Relaxed point defects in Ga2SbP (I-42d)

Each is one defect in a periodic cell, named by the atoms that it adds and removes. Nearby atoms may have rearranged, and its site needn't be the most stable one. Unless it was free, the lattice is the bulk crystal's, which may come from another functional.

Zr in place of one Ga atom (Ga23P12Sb12Zr, charge +1), loosely relaxed in r2SCAN:
48
Lattice="2.8977 -8.693 -5.7469 2.8977 8.693 -5.7469 8.693 -2.8977 5.7469" pbc="T T T"
Sb 5.798 -2.875 -8.666
Sb 5.586 2.923 -8.571
P 8.76 -0.225 -8.498
Ga 4.298 -4.503 -7.283
Ga 7.194 -1.327 -7.096
Ga 4.24 1.187 -7.099
P 5.849 -5.737 -5.971
Sb 8.715 -2.938 -5.711
P 5.773 -0.012 -5.741
P 11.611 -0.013 -5.696
Sb 3.091 -8.488 -5.515
Ga 7.013 -4.355 -4.34
Ga 12.881 -4.26 -4.332
Ga 4.522 -1.459 -4.326
Ga 10.346 -1.443 -4.271
Ga 7.049 1.438 -4.348
Ga 4.574 4.348 -4.316
Zr 5.007 -6.845 -3.885
Sb 8.656 -5.857 -2.896
P 5.756 -2.919 -2.904
P 11.566 -2.918 -2.871
Sb 2.878 0.001 -2.897
Sb 8.686 0.014 -2.866
P 5.856 2.912 -2.929
Ga 4.414 1.656 -1.56
Ga 4.302 -4.139 -1.459
Ga 10.093 -4.145 -1.453
Ga 7.221 -1.675 -1.463
Ga 7.27 4.135 -1.451
Ga 7.281 -7.547 -1.408
Ga 10.142 1.689 -1.431
Ga 10.219 -9.928 -1.341
Ga 1.444 -1.558 -1.337
Sb 5.804 -5.811 -0.053
Sb 11.56 -5.799 -0.026
P 2.904 -2.892 0.005
P 8.667 -2.899 -0.028
Sb 5.795 0.015 -0.034
Sb 11.545 0.014 0.045
P 8.728 2.944 0.003
Ga 9.856 -7.145 1.448
Ga 7.455 -4.333 1.425
Ga 4.21 -1.501 1.424
Ga 9.877 -1.452 1.444
Ga 7.474 1.463 1.399
P 8.678 -5.71 2.922
Sb 5.865 -2.89 2.916
P 8.654 -0.002 2.863

Zr in place of one Ga atom (Ga23P12Sb12Zr, charge -1, atomic moments summing to 1.1 μB), loosely relaxed in r2SCAN:
48
Lattice="2.8977 -8.693 -5.7469 2.8977 8.693 -5.7469 8.693 -2.8977 5.7469" pbc="T T T"
Sb 5.785 -2.85 -8.669
Sb 5.781 2.918 -8.59
P 8.82 -0.132 -8.428
Ga 4.334 -4.499 -7.257
Ga 4.329 1.243 -7.173
Ga 7.235 -1.284 -7.118
P 5.888 -5.668 -5.924
Sb 8.702 -2.929 -5.696
P 5.781 -0.007 -5.742
P 11.659 -0.018 -5.683
Ga 7.062 1.457 -4.363
Zr 4.74 -7.27 -4.313
Ga 6.999 -4.346 -4.293
Ga 12.766 -4.345 -4.343
Ga 4.531 -1.437 -4.308
Ga 10.366 -1.449 -4.293
Ga 4.552 4.364 -4.328
P 5.853 2.924 -2.958
Sb 8.664 -5.824 -2.865
P 5.767 -2.887 -2.874
P 11.571 -2.912 -2.861
Sb 2.877 0.01 -2.872
Sb 8.683 0.002 -2.879
P 11.574 2.894 -2.883
Ga 4.394 1.729 -1.538
Ga 7.242 4.153 -1.454
Ga 10.139 -9.919 -1.438
Ga 4.312 -4.116 -1.429
Ga 10.112 -4.138 -1.434
Ga 1.408 -1.666 -1.429
Ga 7.209 -1.657 -1.431
Ga 10.129 1.669 -1.437
Ga 7.325 -7.514 -1.348
Sb 5.826 -5.79 -0.036
Sb 11.576 -5.797 -0.007
P 2.88 -2.88 -0.001
P 8.669 -2.893 -0.006
Sb 5.738 0.012 -0.027
Sb 11.565 0 0.009
P 8.653 2.881 -0.018
Sb 11.523 5.755 -0.019
Ga 7.457 -4.358 1.439
Ga 9.898 -1.443 1.443
Ga 7.413 1.439 1.412
Ga 9.943 -7.242 1.494
Ga 4.119 -1.473 1.464
Sb 5.82 -2.892 2.853
P 8.66 0.016 2.855

Zr in place of one Ga atom (Ga23P12Sb12Zr, charge -3, atomic moments summing to 1 μB), loosely relaxed in r2SCAN:
48
Lattice="2.8977 -8.693 -5.7469 2.8977 8.693 -5.7469 8.693 -2.8977 5.7469" pbc="T T T"
Sb 5.765 -2.814 -8.634
Ga 4.351 -4.58 -7.263
Ga 4.396 1.262 -7.202
Ga 7.396 -1.311 -7.119
P 6.202 -5.45 -6.132
P 5.854 -0.013 -5.793
Sb 2.952 -2.93 -5.74
Sb 14.439 -2.845 -5.709
P 5.702 5.878 -5.704
Sb 8.559 -3.079 -5.52
Zr 4.884 -6.979 -4.601
Ga 12.779 -4.332 -4.358
Ga 4.628 -1.468 -4.35
Ga 10.355 -1.521 -4.422
Ga 7.114 1.473 -4.414
Ga 4.511 4.382 -4.293
Ga 6.316 -5.007 -3.556
P 5.89 2.921 -3.004
Sb 2.956 -5.785 -2.893
P 11.604 -2.872 -2.879
Sb 2.908 -0.047 -2.944
Sb 8.722 -0.019 -2.936
P 5.821 -8.634 -2.82
Sb 8.782 -5.784 -2.849
P 5.751 -2.827 -2.77
Ga 4.435 1.657 -1.632
Ga 10.134 -9.925 -1.465
Ga 10.127 1.673 -1.477
Ga 7.38 -7.522 -1.428
Ga 10.217 -4.139 -1.414
Ga 4.214 -4.022 -1.383
Ga 1.366 -1.605 -1.42
Ga 7.248 -1.621 -1.4
Ga 7.173 4.221 -1.412
Sb 5.84 -5.76 -0.135
P 8.664 2.909 -0.067
P 8.774 -8.702 0.049
P 8.719 -2.898 -0.028
Sb 5.759 0.038 -0.012
Sb 11.578 0.01 -0.018
Ga 7.432 -4.328 1.402
Ga 9.925 -1.449 1.423
Ga 7.456 1.476 1.396
Ga 9.96 -7.237 1.506
Ga 4.064 -1.378 1.48
P 8.671 -5.763 2.84
Sb 5.768 -2.871 2.823
P 8.663 -0.003 2.806

Zr in place of one Ga atom (Ga23P12Sb12Zr, charge -2, atomic moments summing to 0.5 μB), loosely relaxed in r2SCAN:
48
Lattice="2.8977 -8.693 -5.7469 2.8977 8.693 -5.7469 8.693 -2.8977 5.7469" pbc="T T T"
Sb 5.789 -2.804 -8.649
P 8.81 -0.029 -8.469
Ga 4.372 -4.543 -7.287
Ga 4.372 1.254 -7.209
Ga 7.361 -1.321 -7.079
P 6.074 -5.595 -6.103
Sb 2.937 -2.924 -5.771
P 5.841 0.003 -5.788
Sb 14.416 -2.84 -5.716
P 5.716 5.896 -5.696
Sb 8.548 -3.079 -5.513
Zr 4.888 -7.122 -4.469
Ga 12.774 -4.335 -4.351
Ga 4.6 -1.458 -4.371
Ga 10.338 -1.513 -4.415
Ga 7.115 1.481 -4.41
Ga 4.53 4.386 -4.303
Ga 6.218 -4.973 -3.607
Sb 2.908 -0.027 -2.962
P 5.907 2.944 -3.005
Sb 2.948 -5.781 -2.88
Sb 8.726 -5.786 -2.92
P 11.591 -2.878 -2.89
Sb 8.721 -0.007 -2.934
P 5.72 -2.818 -2.79
Ga 4.446 1.673 -1.663
Ga 10.14 -9.893 -1.466
Ga 10.174 -4.15 -1.462
Ga 10.143 1.68 -1.482
Ga 7.418 -7.488 -1.391
Ga 4.216 -4.015 -1.373
Ga 1.397 -1.575 -1.419
Ga 7.246 -1.63 -1.426
Ga 7.185 4.235 -1.408
Sb 5.84 -5.748 -0.121
P 8.675 2.911 -0.068
P 8.716 -2.896 -0.04
Sb 5.777 0.047 -0.034
Sb 11.588 0.019 -0.02
P 8.788 -8.703 0.071
Ga 7.453 -4.328 1.403
Ga 9.925 -1.44 1.407
Ga 7.468 1.475 1.387
Ga 9.977 -7.227 1.496
Ga 4.121 -1.393 1.475
Sb 5.805 -2.872 2.836
P 8.684 0.011 2.812
P 8.7 -5.753 2.852

Zr in place of one Ga atom (Ga23P12Sb12Zr, atomic moments summing to 0.6 μB), loosely relaxed in r2SCAN:
48
Lattice="2.8977 -8.693 -5.7469 2.8977 8.693 -5.7469 8.693 -2.8977 5.7469" pbc="T T T"
Sb 5.777 -2.861 -8.676
Sb 5.741 2.925 -8.602
P 8.815 -0.194 -8.421
Ga 4.315 -4.497 -7.274
Ga 4.314 1.223 -7.173
Ga 7.206 -1.321 -7.102
P 5.911 -5.649 -5.959
Sb 8.702 -2.938 -5.694
Sb 14.461 -2.881 -5.715
P 5.776 -0.003 -5.747
P 11.628 -0.012 -5.698
P 5.777 5.809 -5.741
Ga 7.054 1.453 -4.356
Zr 4.841 -7.203 -4.258
Ga 7.004 -4.336 -4.279
Ga 12.777 -4.332 -4.338
Ga 4.531 -1.441 -4.316
Ga 10.354 -1.445 -4.291
Ga 4.552 4.354 -4.321
Sb 8.67 -5.83 -2.872
P 5.757 -2.886 -2.873
P 11.565 -2.91 -2.867
Sb 2.872 0.001 -2.886
Sb 8.681 0.005 -2.879
P 5.839 2.912 -2.937
P 11.575 2.912 -2.869
Ga 4.397 1.677 -1.545
Ga 10.137 -9.914 -1.434
Ga 7.298 -7.49 -1.365
Ga 4.296 -4.12 -1.44
Ga 10.105 -4.135 -1.439
Ga 7.216 -1.661 -1.44
Ga 1.413 -1.643 -1.408
Ga 10.135 1.666 -1.443
Ga 7.237 4.135 -1.443
Sb 5.809 -5.785 -0.034
Sb 11.573 -5.795 -0.018
P 8.667 -2.895 -0.01
Sb 5.76 0.01 -0.021
Sb 11.575 -0.001 0.003
P 8.677 2.89 -0.019
Ga 7.458 -4.356 1.434
Ga 4.144 -1.492 1.446
Ga 9.902 -1.445 1.428
Ga 7.437 1.447 1.411
Ga 9.915 -7.218 1.464
Sb 5.823 -2.911 2.877
P 8.661 0.005 2.85

Zr in place of one Ga atom (Ga23P12Sb12Zr, charge +1), relaxed in HSE06:
48
Lattice="2.8977 -8.693 -5.7469 2.8977 8.693 -5.7469 8.693 -2.8977 5.7469" pbc="T T T"
Sb 5.8 -2.884 -8.66
Sb 5.594 2.931 -8.567
P 8.755 -0.212 -8.501
Ga 4.293 -4.5 -7.275
Ga 7.191 -1.332 -7.096
Ga 4.243 1.191 -7.104
P 5.847 -5.746 -5.963
Sb 8.712 -2.939 -5.713
P 5.775 -0.007 -5.739
P 11.609 -0.011 -5.691
Sb 3.072 -8.508 -5.536
Ga 7.019 -4.356 -4.331
Ga 12.88 -4.276 -4.318
Ga 4.521 -1.454 -4.321
Ga 10.334 -1.443 -4.27
Ga 7.059 1.438 -4.343
Ga 4.568 4.348 -4.319
Zr 4.943 -6.903 -3.946
Sb 8.658 -5.851 -2.891
P 5.763 -2.91 -2.899
P 11.564 -2.916 -2.872
Sb 2.884 0.009 -2.898
Sb 8.686 0.013 -2.863
P 5.858 2.917 -2.93
Ga 4.421 1.651 -1.558
Ga 4.319 -4.138 -1.45
Ga 10.095 -4.149 -1.45
Ga 7.222 -1.663 -1.454
Ga 10.208 -9.922 -1.353
Ga 7.279 -7.526 -1.402
Ga 1.456 -1.561 -1.351
Ga 10.141 1.679 -1.433
Ga 7.269 4.14 -1.445
Sb 5.804 -5.808 -0.042
Sb 11.565 -5.794 -0.022
P 2.91 -2.892 0.004
P 8.671 -2.896 -0.023
Sb 5.798 0.022 -0.027
Sb 11.554 0.017 0.034
P 8.729 2.943 0.001
Ga 9.863 -7.142 1.448
Ga 7.45 -4.335 1.426
Ga 4.215 -1.499 1.426
Ga 9.898 -1.448 1.435
Ga 7.466 1.472 1.405
P 8.676 -5.709 2.925
Sb 5.867 -2.895 2.92
P 8.659 -0.003 2.856

Zr in place of one Ga atom (Ga23P12Sb12Zr, atomic moments summing to 0.6 μB), loosely relaxed in HSE06:
48
Lattice="2.8977 -8.693 -5.7469 2.8977 8.693 -5.7469 8.693 -2.8977 5.7469" pbc="T T T"
Sb 5.782 -2.863 -8.674
Sb 5.757 2.91 -8.612
P 8.811 -0.172 -8.435
Ga 4.311 -4.49 -7.263
Ga 4.315 1.229 -7.173
Ga 7.214 -1.32 -7.111
P 5.897 -5.655 -5.942
Sb 8.707 -2.931 -5.697
Sb 14.461 -2.876 -5.705
P 5.781 -0.002 -5.749
P 11.629 -0.014 -5.7
Zr 4.821 -7.219 -4.27
Ga 7.02 -4.332 -4.285
Ga 12.788 -4.336 -4.34
Ga 4.526 -1.438 -4.315
Ga 10.347 -1.442 -4.291
Ga 7.059 1.446 -4.345
Ga 4.544 4.354 -4.328
Sb 8.667 -5.825 -2.873
P 5.762 -2.886 -2.877
P 11.57 -2.908 -2.874
Sb 2.869 0.001 -2.88
Sb 8.679 0 -2.873
P 5.831 2.911 -2.935
Ga 4.389 1.672 -1.534
Ga 10.141 -9.922 -1.435
Ga 7.297 -7.479 -1.364
Ga 4.304 -4.13 -1.442
Ga 10.111 -4.14 -1.442
Ga 7.21 -1.651 -1.435
Ga 1.405 -1.634 -1.409
Ga 10.137 1.656 -1.446
Ga 7.236 4.139 -1.445
Sb 5.802 -5.788 -0.027
Sb 11.569 -5.788 -0.008
P 2.88 -2.884 -0.003
P 8.668 -2.895 -0.015
Sb 5.755 0.017 -0.008
Sb 11.571 -0.001 0.004
P 8.675 2.886 -0.021
Ga 7.453 -4.354 1.43
Ga 4.147 -1.491 1.443
Ga 9.908 -1.448 1.43
Ga 7.428 1.45 1.417
Ga 9.928 -7.226 1.464
P 8.681 -5.783 2.872
Sb 5.821 -2.911 2.872
P 8.664 0.005 2.851

Zr in place of one Ga atom (Ga23P12Sb12Zr, charge -1, atomic moments summing to 1.1 μB), relaxed in HSE06:
48
Lattice="2.8977 -8.693 -5.7469 2.8977 8.693 -5.7469 8.693 -2.8977 5.7469" pbc="T T T"
Sb 5.789 -2.852 -8.673
Sb 5.785 2.91 -8.597
P 8.804 -0.116 -8.441
Ga 4.34 -4.492 -7.249
Ga 4.329 1.255 -7.172
Ga 7.239 -1.291 -7.124
P 5.885 -5.672 -5.915
Sb 8.705 -2.926 -5.696
P 5.784 -0.003 -5.747
P 11.655 -0.017 -5.689
Ga 7.068 1.453 -4.356
Zr 4.738 -7.262 -4.314
Ga 7.014 -4.347 -4.297
Ga 12.774 -4.348 -4.347
Ga 4.53 -1.435 -4.31
Ga 10.362 -1.448 -4.294
Ga 4.547 4.364 -4.333
P 5.842 2.916 -2.952
Sb 8.665 -5.825 -2.866
P 5.771 -2.887 -2.876
P 11.577 -2.908 -2.863
Sb 2.877 0.006 -2.869
Sb 8.685 -0.002 -2.878
P 11.574 2.9 -2.886
Ga 4.386 1.714 -1.526
Ga 7.238 4.153 -1.454
Ga 10.14 -9.931 -1.439
Ga 7.314 -7.507 -1.354
Ga 4.313 -4.124 -1.433
Ga 10.119 -4.148 -1.437
Ga 1.406 -1.653 -1.426
Ga 7.21 -1.647 -1.431
Ga 10.132 1.658 -1.441
Sb 5.817 -5.794 -0.039
Sb 11.576 -5.795 0.001
P 2.885 -2.875 -0.002
P 8.671 -2.896 -0.012
Sb 5.739 0.012 -0.015
Sb 11.562 -0.001 0.015
P 8.654 2.876 -0.021
Sb 11.528 5.769 -0.003
Ga 7.446 -4.357 1.432
Ga 9.903 -1.448 1.444
Ga 7.411 1.438 1.419
Ga 9.946 -7.244 1.493
Ga 4.119 -1.465 1.467
Sb 5.813 -2.895 2.85
P 8.666 0.013 2.86

Zr in place of one Ga atom (Ga23P12Sb12Zr, charge -2, atomic moments summing to 0.5 μB), relaxed in HSE06:
48
Lattice="2.8977 -8.693 -5.7469 2.8977 8.693 -5.7469 8.693 -2.8977 5.7469" pbc="T T T"
Sb 5.8 -2.807 -8.647
P 8.806 -0.019 -8.486
Ga 4.372 -4.533 -7.292
Ga 4.374 1.265 -7.21
Ga 7.372 -1.325 -7.085
P 6.057 -5.608 -6.095
Sb 2.934 -2.931 -5.765
P 5.842 0.004 -5.792
Sb 14.412 -2.847 -5.711
P 5.719 5.894 -5.697
Sb 8.541 -3.084 -5.51
Zr 4.873 -7.114 -4.467
Ga 4.591 -1.457 -4.373
Ga 10.329 -1.511 -4.412
Ga 7.117 1.482 -4.406
Ga 12.782 -4.347 -4.346
Ga 4.522 4.385 -4.304
Ga 6.244 -4.986 -3.606
Sb 2.905 -0.026 -2.962
P 5.9 2.946 -3.002
Sb 2.948 -5.769 -2.875
Sb 8.738 -5.787 -2.904
P 11.596 -2.876 -2.892
Sb 8.719 -0.003 -2.935
P 5.725 -2.82 -2.797
Ga 4.439 1.669 -1.661
Ga 10.149 -9.894 -1.47
Ga 10.182 -4.152 -1.455
Ga 10.147 1.663 -1.482
Ga 7.407 -7.482 -1.396
Ga 4.226 -4.023 -1.374
Ga 1.398 -1.569 -1.418
Ga 7.248 -1.619 -1.431
Ga 7.179 4.24 -1.402
Sb 5.84 -5.745 -0.116
P 8.682 2.909 -0.075
P 8.71 -2.897 -0.038
Sb 5.771 0.048 -0.036
Sb 11.596 0.02 -0.016
P 8.781 -8.705 0.063
Ga 7.442 -4.328 1.408
Ga 9.933 -1.437 1.401
Ga 7.455 1.481 1.378
Ga 9.978 -7.232 1.492
Ga 4.131 -1.396 1.473
P 8.686 0.021 2.801
P 8.701 -5.754 2.854
Sb 5.803 -2.873 2.854

Zr in place of one Ga atom (Ga23P12Sb12Zr, charge -3, atomic moments summing to 1 μB), loosely relaxed in HSE06:
48
Lattice="2.8977 -8.693 -5.7469 2.8977 8.693 -5.7469 8.693 -2.8977 5.7469" pbc="T T T"
Sb 5.775 -2.819 -8.628
Ga 4.347 -4.566 -7.27
Ga 4.395 1.278 -7.207
Ga 7.401 -1.312 -7.117
P 6.188 -5.457 -6.136
P 5.848 -0.009 -5.795
Sb 2.948 -2.936 -5.733
Sb 14.436 -2.847 -5.712
P 5.707 5.878 -5.696
Sb 8.555 -3.088 -5.519
Zr 4.887 -6.979 -4.61
Ga 12.793 -4.338 -4.35
Ga 10.343 -1.52 -4.418
Ga 7.119 1.475 -4.415
Ga 4.62 -1.469 -4.349
Ga 4.503 4.378 -4.293
Ga 6.326 -5.012 -3.563
P 5.887 2.92 -3.003
Sb 2.972 -5.79 -2.889
P 11.607 -2.871 -2.88
Sb 2.903 -0.049 -2.947
Sb 8.717 -0.014 -2.935
P 5.806 -8.619 -2.822
Sb 8.785 -5.784 -2.843
P 5.753 -2.829 -2.768
Ga 4.426 1.65 -1.635
Ga 10.139 -9.929 -1.471
Ga 10.133 1.662 -1.482
Ga 7.374 -7.516 -1.432
Ga 10.223 -4.145 -1.412
Ga 4.217 -4.031 -1.379
Ga 1.372 -1.6 -1.418
Ga 7.247 -1.609 -1.399
Ga 7.17 4.221 -1.408
Sb 5.845 -5.755 -0.134
P 8.676 2.909 -0.07
P 8.769 -8.709 0.042
P 8.714 -2.902 -0.028
Sb 5.753 0.045 -0.01
Sb 11.577 0.015 -0.017
Ga 7.424 -4.33 1.409
Ga 9.93 -1.448 1.418
Ga 7.446 1.484 1.388
Ga 9.971 -7.252 1.506
Ga 4.068 -1.367 1.487
P 8.682 -5.766 2.838
Sb 5.761 -2.873 2.834
P 8.663 0.005 2.797

Te in place of one Sb atom (Ga24P12Sb11Te, charge -1), loosely relaxed in r2SCAN:
48
Lattice="2.8977 -8.693 -5.7469 2.8977 8.693 -5.7469 8.693 -2.8977 5.7469" pbc="T T T"
Sb 5.793 -2.881 -8.619
P 8.711 -0.034 -8.589
Sb 5.702 2.905 -8.649
Ga 4.356 -4.587 -7.223
Ga 7.276 -1.246 -7.154
Ga 4.34 1.243 -7.167
P 5.817 -5.806 -5.867
Sb 2.904 -2.934 -5.751
P 5.799 -0.002 -5.752
Te 2.939 -8.626 -5.686
Sb 8.671 -2.938 -5.695
P 11.628 -0.036 -5.696
P 5.761 5.832 -5.736
Ga 6.971 -4.448 -4.261
Ga 12.823 -4.356 -4.328
Ga 4.565 -1.467 -4.329
Ga 10.352 -1.478 -4.304
Ga 7.066 1.465 -4.344
Ga 4.554 4.36 -4.305
Ga 5.305 -6.46 -3.532
Sb 8.74 -5.856 -2.879
P 5.763 -2.91 -2.886
P 11.599 -2.908 -2.875
Sb 2.898 -0.015 -2.901
Sb 8.686 -0.014 -2.887
P 5.828 2.903 -2.919
Ga 10.112 -9.941 -1.455
Ga 4.248 -4.126 -1.464
Ga 10.139 1.649 -1.453
Ga 4.352 1.696 -1.514
Ga 7.304 -7.56 -1.423
Ga 10.158 -4.173 -1.449
Ga 1.421 -1.655 -1.443
Ga 7.207 -1.677 -1.448
Ga 7.231 4.147 -1.439
Sb 5.793 -5.814 -0.1
P 8.691 -2.913 -0.045
Sb 5.783 0.02 -0.032
Sb 11.575 -0.003 0.016
P 8.705 2.896 -0.031
Ga 7.419 -4.346 1.382
Ga 9.912 -1.478 1.423
Ga 4.109 -1.41 1.435
Ga 7.481 1.429 1.419
Ga 9.894 -7.21 1.468
Sb 5.78 -2.896 2.837
P 8.642 -5.761 2.855
P 8.689 -0.039 2.855

Te in place of one Sb atom (Ga48P24Sb23Te, charge +1), relaxed in r2SCAN:
96
Lattice="-8.693 -8.693 -5.7469 8.693 -8.693 -5.7469 5.7954 -5.7954 11.4938" pbc="T T T"
Ga 1.715 -15.869 -10.002
Sb -0.018 -14.482 -8.611
Ga 1.451 -18.611 -7.169
Ga -4.339 -12.827 -7.189
Ga 1.458 -12.819 -7.179
P 5.796 -11.598 -5.762
P 0.002 -17.385 -5.739
Sb 2.901 -14.488 -5.742
P 0 -11.594 -5.75
Te -8.689 -8.693 -5.746
Sb -2.886 -8.693 -5.743
Sb 2.89 -8.694 -5.744
Ga 4.557 -18.832 -4.308
Ga 1.231 -15.932 -4.306
Ga -1.229 -13.039 -4.31
Ga 4.563 -13.04 -4.303
Ga 6.984 -10.211 -4.257
Ga -4.546 -10.143 -4.314
Ga 1.228 -10.147 -4.309
Ga -1.225 -7.242 -4.306
Ga 4.552 -7.248 -4.315
Sb 2.898 -17.382 -2.873
P 0.003 -14.485 -2.872
P 5.797 -14.489 -2.87
Sb -2.895 -11.595 -2.87
Sb 2.896 -11.592 -2.873
Sb 8.715 -11.597 -2.862
P -5.794 -8.705 -2.877
P 0.002 -8.696 -2.872
P 5.801 -8.684 -2.878
Sb -2.898 -5.8 -2.873
Sb 2.898 -5.799 -2.869
Ga 4.279 -21.467 -1.496
Ga -1.443 -15.721 -1.444
Ga 4.342 -15.714 -1.436
Ga 1.449 -13.257 -1.435
Ga 7.239 -13.26 -1.433
Ga -1.448 -9.924 -1.439
Ga 4.352 -9.936 -1.44
Ga -4.346 -7.459 -1.434
Ga 1.452 -7.47 -1.437
Ga 7.246 -7.467 -1.426
Ga -1.44 -4.149 -1.436
P 2.896 -20.279 0.013
Sb 0.004 -17.384 0.002
Sb 5.799 -17.374 0.002
P 2.895 -14.485 0.004
P 8.697 -14.486 0
Sb 0.002 -11.587 0.001
Sb 5.8 -11.593 0.006
P -2.901 -8.698 0
P 2.905 -8.698 -0.005
Sb -0.001 -5.809 0.005
Sb 5.795 -5.796 0.007
P 2.904 -2.906 0.014
Ga 4.132 -18.815 1.431
Ga 1.67 -15.941 1.434
Ga 7.463 -15.928 1.44
Ga -1.673 -13.036 1.42
Ga 4.128 -13.038 1.437
Ga 9.917 -13.028 1.434
Ga 1.67 -10.141 1.435
Ga 7.462 -10.142 1.441
Ga 4.129 -7.25 1.435
Ga -1.674 -7.248 1.44
Ga 1.663 -4.365 1.435
P 2.901 -17.382 2.878
P 8.693 -17.385 2.873
Sb 0.005 -14.467 2.863
Sb 5.797 -14.481 2.874
Sb 11.582 -14.507 2.863
P -2.886 -11.59 2.879
P 2.904 -11.586 2.875
P 8.694 -11.589 2.879
Sb 0.003 -8.692 2.869
Sb 5.796 -8.693 2.874
P 2.901 -5.801 2.875
Ga 4.356 -16.152 4.307
Ga 10.13 -16.154 4.314
Ga 1.471 -12.824 4.312
Ga 7.242 -12.816 4.312
Ga 4.352 -10.358 4.311
Ga 10.143 -10.354 4.305
Ga -1.449 -10.342 4.312
Ga 1.449 -7.027 4.31
Ga 4.345 -4.566 4.306
P 0.007 -11.587 5.732
Sb 2.895 -8.697 5.747
P 5.796 -5.798 5.74
P 5.796 -11.586 5.753
Sb 2.901 -2.9 5.751
Ga 1.234 -10.14 7.19
Ga 7.037 -10.143 7.183
Ga 4.567 -7.245 7.171
P 5.79 -8.693 8.624
Ga 7.316 -7.51 10

Te in place of one Sb atom (Ga48P24Sb23Te, atomic moments summing to 0.5 μB), relaxed in r2SCAN:
96
Lattice="-8.693 -8.693 -5.7469 8.693 -8.693 -5.7469 5.7954 -5.7954 11.4938" pbc="T T T"
Ga 1.717 -15.873 -10.005
Sb -0.017 -14.482 -8.616
Ga 1.459 -18.614 -7.173
Ga -4.331 -12.834 -7.191
Ga 1.455 -12.817 -7.185
Sb 2.907 -14.48 -5.752
P 0.001 -11.588 -5.753
P 5.793 -11.598 -5.77
P 0.011 -17.385 -5.748
P -5.774 -11.602 -5.742
Ga 4.559 -18.832 -4.309
Ga 1.236 -15.928 -4.316
Ga -1.226 -13.037 -4.314
Ga 4.564 -13.038 -4.306
Ga 1.226 -10.151 -4.306
Ga 6.974 -10.215 -4.256
Ga -4.539 -10.138 -4.324
Ga -1.222 -7.243 -4.307
Ga 4.551 -7.242 -4.321
Sb 2.897 -17.381 -2.876
P 0.004 -14.485 -2.877
P 5.798 -14.486 -2.876
Sb -2.894 -11.595 -2.873
Sb 2.9 -11.59 -2.875
Sb 8.722 -11.59 -2.874
P -5.789 -8.704 -2.882
P 0.006 -8.695 -2.875
P 5.804 -8.677 -2.885
Sb -2.894 -5.801 -2.877
Sb 2.9 -5.788 -2.879
Ga 4.278 -21.468 -1.492
Ga -1.442 -15.72 -1.444
Ga 4.341 -15.711 -1.441
Ga 1.448 -13.258 -1.436
Ga 7.243 -13.255 -1.442
Ga -1.446 -9.923 -1.441
Ga 4.353 -9.929 -1.446
Ga -4.343 -7.464 -1.433
Ga 1.457 -7.466 -1.444
Ga 7.248 -7.474 -1.425
Ga -1.439 -4.144 -1.443
P 2.896 -20.272 0.006
Sb 0.003 -17.381 0.002
Sb 5.805 -17.367 -0.008
P -2.892 -14.487 -0.012
P 2.898 -14.482 0.001
P 8.696 -14.486 -0.009
Sb -5.788 -11.595 0.002
Sb 0.007 -11.584 -0.002
Sb 5.801 -11.589 -0.001
P -2.893 -8.696 0
P 2.905 -8.697 -0.008
Sb 0.001 -5.807 0
Sb 5.802 -5.801 0.004
Te 0.004 -0.003 0.002
Ga 4.135 -18.809 1.422
Ga 1.668 -15.938 1.434
Ga 7.465 -15.928 1.436
Ga -1.672 -13.036 1.421
Ga 4.129 -13.04 1.437
Ga 9.914 -13.031 1.433
Ga 1.673 -10.142 1.434
Ga 7.464 -10.138 1.435
Ga -1.673 -7.251 1.443
Ga 4.129 -7.252 1.436
Ga 1.671 -4.364 1.429
P 2.902 -17.382 2.873
P 8.694 -17.384 2.866
Sb -0.001 -14.474 2.869
Sb 5.801 -14.481 2.867
Sb 11.59 -14.496 2.855
P -2.891 -11.592 2.876
P 2.907 -11.585 2.868
P 8.697 -11.583 2.875
Sb 0.008 -8.692 2.867
Sb 5.802 -8.687 2.868
P 2.907 -5.799 2.872
Ga 4.353 -16.152 4.305
Ga 10.132 -16.15 4.303
Ga 1.467 -12.82 4.305
Ga 7.244 -12.815 4.304
Ga 4.355 -10.357 4.305
Ga 10.137 -10.354 4.308
Ga -1.45 -10.347 4.309
Ga 1.452 -7.026 4.305
Ga 4.344 -4.57 4.31
Sb 2.914 -14.478 5.741
Sb 8.684 -14.489 5.745
P 0.009 -11.583 5.731
P 5.796 -11.59 5.746
Sb 2.895 -8.697 5.745
Ga 1.231 -10.146 7.193
Ga 7.026 -10.14 7.182
Ga 4.57 -7.241 7.168
P 5.793 -8.685 8.621
Ga 7.31 -7.521 10.016

Te in place of one Sb atom (Ga24P12Sb11Te, charge +1), relaxed in HSE06:
48
Lattice="2.8977 -8.693 -5.7469 2.8977 8.693 -5.7469 8.693 -2.8977 5.7469" pbc="T T T"
Sb 5.825 -2.898 -8.608
Sb 5.786 2.905 -8.607
Ga 4.342 -4.537 -7.169
Ga 7.253 -1.229 -7.166
Ga 4.351 1.242 -7.161
P 5.811 -5.783 -5.764
Te 2.908 -8.681 -5.725
Sb 2.904 -2.882 -5.733
Sb 8.698 -2.889 -5.738
P 5.805 0.008 -5.743
Sb 2.906 2.906 -5.734
Ga 7.04 -4.336 -4.299
Ga 4.57 -1.442 -4.304
Ga 10.35 -1.441 -4.306
Ga 7.045 1.451 -4.298
Ga 4.568 4.345 -4.306
Ga 4.62 -7.163 -4.245
Ga 12.787 -4.413 -4.242
P 5.804 -8.696 -2.87
Sb 8.699 -5.789 -2.873
P 5.805 -2.887 -2.871
P 11.604 -2.879 -2.876
Sb 2.913 0.024 -2.878
Sb 8.705 0.005 -2.87
P 5.808 2.905 -2.873
Sb 8.696 5.782 -2.875
Ga 10.088 -9.877 -1.494
Ga 1.523 -1.695 -1.484
Ga 7.244 -7.431 -1.429
Ga 4.371 -4.135 -1.436
Ga 10.155 -4.135 -1.44
Ga 7.252 -1.648 -1.433
Ga 4.371 1.664 -1.432
Ga 10.158 1.651 -1.434
Ga 7.237 4.144 -1.422
P 8.694 -8.685 0.006
Sb 5.802 -5.785 0.019
P 2.917 -2.9 0.009
P 8.708 -2.891 -0.014
Sb 5.807 0.008 0.009
P 8.704 2.895 -0.015
Ga 9.943 -7.23 1.439
Ga 7.474 -4.329 1.428
Ga 4.155 -1.436 1.44
Ga 9.935 -1.446 1.432
Ga 7.456 1.459 1.444
P 8.693 -5.784 2.877
P 8.713 0.008 2.874
